Relaxed structures: Im-3m Li(110) on P-6m2 TaN(10-10)

6 cells of Li(110) on 6 of TaN(10-10), with [1-1-1] along [1-210]; the film is strained by +1.6% and −2.6% in the plane and +0.0% along its normal. The learned potential PET-MAD placed the film on the substrate, for up to three pairs of terminations. DFT then relaxed up to 6 Å on each side of the interface, with the rest of the substrate held and the rest of the film rigid, and the same atoms of each slab alone.

The interface (Li30N30Ta30), relaxed in r2SCAN+rVV10:
90
Lattice="0 5.861 0 -8.6423 0 0 0 0 35.84" pbc="T T F"
Ta -5.761 0.002 6.788
Ta -2.88 0.002 6.788
Ta 0.001 0.002 6.788
Ta -5.761 2.932 6.788
Ta -2.88 2.932 6.788
Ta 0.001 2.932 6.788
N -7.203 1.467 7.622
N -4.323 1.467 7.622
N -1.442 1.467 7.622
N -7.203 4.397 7.622
N -4.323 4.397 7.622
N -1.442 4.397 7.622
Ta -8.64 1.466 9.306
Ta -5.76 1.466 9.306
Ta -2.879 1.466 9.306
Ta -8.64 4.396 9.306
Ta -5.76 4.396 9.306
Ta -2.879 4.396 9.306
N -7.205 2.929 10.156
N -4.324 2.929 10.156
N -1.443 2.929 10.156
N -7.205 5.86 10.156
N -4.324 5.86 10.156
N -1.443 5.86 10.156
Ta -5.761 0 11.839
Ta -2.881 0 11.839
Ta 0 0 11.839
Ta -5.761 2.93 11.839
Ta -2.881 2.93 11.839
Ta 0 2.93 11.839
N -7.202 1.465 12.685
N -4.321 1.465 12.685
N -1.44 1.465 12.685
N -7.202 4.396 12.685
N -4.321 4.396 12.685
N -1.44 4.396 12.685
Ta -5.761 1.466 14.379
Ta -2.881 1.466 14.38
Ta 0 1.466 14.379
Ta -5.761 4.396 14.379
Ta -2.881 4.396 14.38
Ta 0 4.396 14.379
N -7.202 0.001 15.227
N -4.321 0.001 15.228
N -1.44 0 15.228
N -7.202 2.931 15.227
N -4.321 2.931 15.228
N -1.44 2.931 15.228
Ta -5.761 0.003 16.914
Ta -2.881 0 16.917
Ta 0 0.001 16.913
Ta -5.761 2.933 16.914
Ta -2.881 2.93 16.917
Ta 0 2.931 16.913
N -7.202 1.467 17.694
N -4.322 1.466 17.694
N -1.44 1.466 17.694
N -7.202 4.397 17.694
N -4.322 4.397 17.694
N -1.439 4.396 17.694
Li -5.751 1.485 19.334
Li -2.882 1.454 19.345
Li -0.008 1.464 19.331
Li -5.747 4.415 19.334
Li -2.879 4.384 19.344
Li -0.006 4.394 19.331
Li -4.334 0.064 21.874
Li -7.2 1.114 21.932
Li -1.415 2.598 21.876
Li -4.333 2.994 21.874
Li -7.199 4.044 21.932
Li -1.416 5.529 21.876
Li -8.636 0.261 24.32
Li -2.875 1.238 24.32
Li -5.755 2.215 24.32
Li -8.636 3.191 24.32
Li -2.875 4.168 24.32
Li -5.755 5.145 24.32
Li -4.309 0.256 26.734
Li -7.19 1.233 26.734
Li -1.429 2.21 26.734
Li -4.309 3.186 26.734
Li -7.19 4.163 26.734
Li -1.429 5.14 26.734
Li -8.637 0.263 29.095
Li -2.875 1.24 29.095
Li -5.756 2.217 29.095
Li -8.637 3.194 29.095
Li -2.875 4.17 29.095
Li -5.756 5.147 29.095

The strained slab of Im-3m Li(110) alone (Li30), relaxed in r2SCAN+rVV10:
30
Lattice="0 5.861 0 -8.6423 0 0 0 0 23.04" pbc="T T F"
Li -8.637 0.273 6.749
Li -2.876 1.25 6.749
Li -5.757 2.227 6.749
Li -8.637 3.203 6.749
Li -2.876 4.18 6.749
Li -5.757 5.157 6.749
Li -4.311 0.268 9.107
Li -7.192 1.245 9.107
Li -1.431 2.221 9.107
Li -4.311 3.198 9.107
Li -7.192 4.175 9.107
Li -1.431 5.152 9.107
Li -8.637 0.269 11.517
Li -2.875 1.246 11.517
Li -5.756 2.223 11.517
Li -8.637 3.2 11.517
Li -2.875 4.176 11.517
Li -5.756 5.153 11.517
Li -4.31 0.264 13.931
Li -7.191 1.241 13.931
Li -1.429 2.218 13.931
Li -4.31 3.195 13.931
Li -7.191 4.171 13.931
Li -1.429 5.148 13.931
Li -8.637 0.271 16.291
Li -2.875 1.248 16.291
Li -5.756 2.225 16.291
Li -8.637 3.202 16.291
Li -2.875 4.179 16.291
Li -5.756 5.156 16.291
